Relaxed crystal structures

VMn4P4 (I4/m), relaxed in PBEsol:
{"group": "I4/m", "cell": {"a": 8.527, "c": 3.04}, "sites": [["V", "2a", 0, 0, 0], ["Mn", "8h", 0.2955, 0.3852, 0], ["P", "8h", 0.0603, 0.2799, 0]]}

Mn6P2N (C2/m), relaxed in PBEsol:
{"group": "C2/m", "cell": {"a": 8.996, "b": 3.103, "c": 6.675, "beta": 89.37}, "sites": [["Mn", "4i", 0.9592, 0, 0.2745], ["Mn", "4i", 0.6275, 0, 0.0423], ["Mn", "4i", 0.6329, 0, 0.4478], ["P", "4i", 0.2506, 0, 0.253], ["N", "2a", 0, 0, 0]]}
